Relaxed surfaces of MgZn3Se4 (I-42m)

Miller indices refer to the conventional cell with roughly a = 5.8 Å, c = 11.6 Å. A slab's termination, or an adsorbate's site, needn't be the most stable one. Unless it was free, the lattice is the bulk crystal's, which may come from another functional.

A (102) slab (6 Mg, 24 Se and 18 Zn atoms), relaxed in r2SCAN+rVV10:
48
Lattice="5.7152 0 0 0 16.1561 0 0 0 24.5336" pbc="T T F"
Se 1.531 2.117 7.03
Se 1.326 6.084 6.988
Se 1.467 10.078 7.104
Se 1.487 14.039 7.063
Mg 0.308 0.015 7.628
Zn 0.325 4.051 7.707
Zn 0.315 8.099 7.73
Zn 0.333 12.072 7.734
Zn 2.744 2.015 9.128
Mg 2.769 6.067 9.084
Zn 2.754 14.127 9.125
Zn 2.769 10.101 9.153
Se 4.173 12.118 9.231
Se 4.227 3.98 9.275
Se 4.241 8.141 9.305
Se 4.143 16.147 9.301
Se 1.29 2.015 11.142
Se 1.333 6.05 11.242
Se 1.403 10.037 11.232
Se 1.402 14.191 11.212
Zn 5.635 4.046 11.296
Zn 5.645 8.068 11.334
Mg 5.631 12.114 11.336
Zn 5.614 16.141 11.291
Mg 2.773 2.011 13.197
Zn 2.788 6.057 13.2
Zn 2.777 10.079 13.237
Zn 2.756 14.141 13.243
Se 4.261 4.089 13.301
Se 4.191 8.076 13.292
Se 4.259 16.091 13.322
Se 4.148 12.11 13.391
Se 1.383 5.985 15.228
Se 1.285 14.134 15.232
Se 1.316 2.007 15.303
Se 1.37 10.145 15.258
Zn 5.627 4.024 15.381
Mg 5.627 8.058 15.45
Zn 5.601 12.111 15.405
Zn 5.611 16.154 15.409
Zn 3.191 2.053 16.799
Zn 3.173 6.026 16.804
Zn 3.183 10.074 16.827
Mg 3.166 14.111 16.905
Se 4.325 4.047 17.43
Se 4.345 0.086 17.471
Se 4.184 8.041 17.546
Se 4.388 12.008 17.503

A (110) slab (3 Mg, 12 Se and 9 Zn atoms), relaxed in r2SCAN+rVV10 with the first 8 atoms held:
24
Lattice="6.9945 0 0 -2.3245 6.5969 0 0 0 24.4866" pbc="T T F"
Se 5.799 0.846 11.201
Zn 3.497 0 11.265
Zn -1.162 3.298 11.265
Se 1.14 4.145 11.328
Mg 0 0 13.285
Se 2.399 0.855 13.285
Zn 2.335 3.298 13.285
Se 4.661 4.05 13.285
Se 1.18 4.116 7.001
Se 5.872 0.795 7.106
Zn -0.849 3.094 7.708
Zn 1.47 6.37 7.708
Zn 6.943 0.036 9.152
Mg 2.292 3.329 9.156
Se 2.29 0.782 9.277
Se 4.693 4.177 9.277
Se 1.115 4.162 15.224
Zn 3.459 0.025 15.379
Se 5.792 0.852 15.378
Zn 5.796 3.326 15.379
Mg 2.619 3.097 16.929
Zn -1.986 6.358 16.852
Se 2.427 0.674 17.48
Se 4.841 4.083 17.48

A (001) slab (3 Mg, 12 Se and 9 Zn atoms), relaxed in r2SCAN+rVV10:
24
Lattice="5.7152 0 0 0 5.7152 0 0 0 31.4465" pbc="T T F"
Zn 0 2.858 8.358
Se 1.631 1.319 8.483
Se 4.085 4.396 8.483
Mg 0 0 9.998
Zn 2.858 2.858 9.995
Se 4.253 1.484 11.478
Se 1.462 4.231 11.478
Zn 2.858 0 12.853
Zn 0 2.858 12.881
Se 1.389 1.38 14.258
Se 4.327 4.335 14.258
Zn 0 0 15.723
Mg 2.858 2.858 15.723
Se 4.327 1.38 17.188
Se 1.389 4.335 17.188
Zn 2.858 0 18.593
Zn 0 2.858 18.565
Se 1.462 1.484 19.969
Se 4.253 4.231 19.969
Mg 0 0 21.448
Zn 2.858 2.858 21.451
Se 4.085 1.319 22.964
Se 1.631 4.396 22.964
Zn 0 2.858 23.088

A (103) slab (8 Mg, 32 Se and 24 Zn atoms), relaxed in r2SCAN+rVV10 with the first 22 atoms held:
64
Lattice="10.6888 0 0 3.0559 11.0144 0 0 0 26.9911" pbc="T T F"
Se 2.315 3.853 11.46
Se 3.843 9.36 11.46
Zn 4.577 4.661 11.912
Zn 6.105 10.168 11.912
Se 6.099 2.803 12.363
Se 7.627 8.31 12.363
Zn 8.393 3.602 12.704
Zn 9.921 9.11 12.704
Se 9.852 1.668 13.093
Se 11.38 7.176 13.093
Mg 1.521 2.544 13.496
Mg 3.049 8.051 13.496
Se 3.091 0.579 13.898
Se 4.619 6.086 13.898
Zn 5.338 1.485 14.288
Zn 6.866 6.992 14.288
Se 8.42 5.124 14.628
Se 9.948 10.632 14.628
Zn 9.154 0.426 15.079
Zn 10.682 5.933 15.079
Se 1.515 4.074 15.531
Se 3.043 9.582 15.531
Se 2.9 3.114 7.337
Se 4.756 9.171 7.449
Mg 2.013 0.633 7.94
Se 6.804 2.484 8.117
Se 8.566 7.799 8.188
Zn 4.901 3.904 8.414
Zn 6.869 9.347 8.514
Se 12.297 6.906 8.988
Se 10.525 1.535 9.102
Zn 8.75 3.197 9.184
Zn 10.565 8.483 9.238
Zn 1.727 3.051 9.353
Zn 3.758 7.991 9.375
Se 5.181 5.87 9.841
Se 3.758 0.34 9.916
Mg 6.104 1.265 10.254
Mg 7.585 6.712 10.286
Se 10.756 10.335 10.743
Se 9.265 4.86 10.788
Zn 11.607 5.852 11.043
Zn 9.978 0.218 11.116
Zn 5.286 10.413 15.867
Zn 3.752 5.063 15.958
Se 5.252 3.026 16.211
Se 6.772 8.461 16.235
Mg 7.625 3.835 16.746
Mg 9.167 9.198 16.693
Se 9.124 1.796 17.087
Se 10.823 7.273 17.157
Zn 1.499 3.093 17.634
Zn 2.468 8.345 17.628
Zn 4.708 1.316 17.742
Zn 6.09 6.783 17.811
Se 2.352 0.827 17.868
Se 3.777 6.317 18.019
Zn 8.113 0.061 18.485
Zn 9.938 5.481 18.579
Se 7.579 5.26 18.848
Se 8.917 10.625 18.825
Mg 10.762 1.179 19.09
Se 12.89 9.867 19.561
Se 11.253 3.767 19.66

A (110) slab (5 Mg, 20 Se and 15 Zn atoms), relaxed in r2SCAN+rVV10 with the first 16 atoms held:
40
Lattice="6.9945 0 0 -2.3245 6.5969 0 0 0 32.5691" pbc="T T F"
Mg 0 0 13.285
Se 2.399 0.855 13.285
Zn 2.335 3.298 13.285
Se 4.661 4.05 13.285
Se 1.14 4.145 15.243
Zn 3.497 0 15.306
Zn -1.162 3.298 15.306
Se 5.799 0.846 15.369
Zn 0 0 17.327
Se 2.326 0.751 17.327
Mg 2.335 3.298 17.327
Se 4.734 4.153 17.327
Zn 3.497 0 19.347
Se 5.799 0.846 19.284
Zn -1.162 3.298 19.347
Se 1.14 4.145 19.411
Se 1.196 4.105 6.986
Se 5.89 0.782 7.096
Zn -0.828 3.079 7.706
Zn 1.491 6.354 7.706
Zn 6.975 0.014 9.13
Mg 2.323 3.307 9.126
Se 2.317 0.763 9.282
Se 4.72 4.158 9.282
Se 5.82 0.832 11.172
Zn -1.149 3.288 11.292
Se 1.164 4.128 11.293
Zn 1.187 6.588 11.292
Zn 2.346 3.291 21.347
Se 2.42 0.841 21.391
Se 4.681 4.035 21.391
Mg -2.317 6.591 21.35
Se 1.14 4.144 23.307
Zn 3.489 0.004 23.477
Se 5.817 0.833 23.46
Zn 5.826 3.305 23.477
Zn -1.962 6.34 24.934
Mg 2.644 3.08 25.009
Se 2.448 0.658 25.568
Se 4.863 4.069 25.568

A (102) slab (9 Mg, 36 Se and 27 Zn atoms), relaxed in r2SCAN+rVV10 with the first 24 atoms held:
72
Lattice="5.7152 0 0 0 16.1561 0 0 0 30.5921" pbc="T T F"
Se 4.242 8.077 13.219
Mg 2.858 2.013 13.277
Se 4.331 4.09 13.271
Zn 2.858 6.052 13.277
Zn 2.858 10.091 13.277
Se 4.242 12.105 13.335
Zn 2.858 14.13 13.277
Se 4.331 16.091 13.282
Se 1.384 14.133 15.238
Zn 0 4.03 15.296
Se 1.474 5.991 15.301
Mg 0 8.069 15.296
Se 1.474 10.147 15.291
Zn 0 12.108 15.296
Zn 0 16.147 15.296
Se 1.384 2.005 15.354
Se 4.331 0.047 17.31
Zn 2.858 2.008 17.316
Se 4.242 4.033 17.258
Zn 2.858 6.047 17.316
Zn 2.858 10.086 17.316
Se 4.331 12.048 17.321
Mg 2.858 14.125 17.316
Se 4.242 8.061 17.374
Se 1.43 6.078 7.001
Se 1.628 2.115 7.05
Se 1.561 10.08 7.098
Se 1.583 14.045 7.058
Mg 0.393 0.015 7.618
Zn 0.416 4.05 7.708
Zn 0.409 8.098 7.709
Zn 0.424 12.076 7.712
Mg 2.853 6.065 9.113
Zn 2.841 14.13 9.128
Zn 2.831 2.013 9.155
Zn 2.855 10.102 9.154
Se 4.261 12.12 9.202
Se 4.318 3.979 9.273
Se 4.329 8.14 9.276
Se 4.236 16.148 9.296
Se 1.396 2.018 11.183
Se 1.497 10.036 11.241
Se 1.503 14.192 11.223
Zn 0.014 4.044 11.28
Se 1.424 6.047 11.278
Zn 0.024 8.067 11.291
Mg 0.018 12.116 11.289
Zn 0.004 16.144 11.272
Mg 0.018 4.022 19.303
Zn 0.024 8.071 19.301
Se 1.424 10.091 19.314
Zn 0.014 12.094 19.312
Zn 0.004 16.15 19.32
Se 1.503 1.946 19.369
Se 1.497 6.101 19.352
Se 1.396 14.12 19.409
Se 4.329 7.998 21.316
Se 4.318 12.159 21.319
Se 4.236 16.146 21.296
Se 4.261 4.018 21.39
Zn 2.855 6.036 21.438
Zn 2.831 14.125 21.437
Zn 2.841 2.008 21.464
Mg 2.853 10.073 21.479
Zn 0.424 4.062 22.88
Zn 0.409 8.04 22.883
Zn 0.416 12.088 22.884
Mg 0.393 16.123 22.974
Se 1.583 2.093 23.534
Se 1.561 6.058 23.494
Se 1.628 14.023 23.542
Se 1.43 10.06 23.591
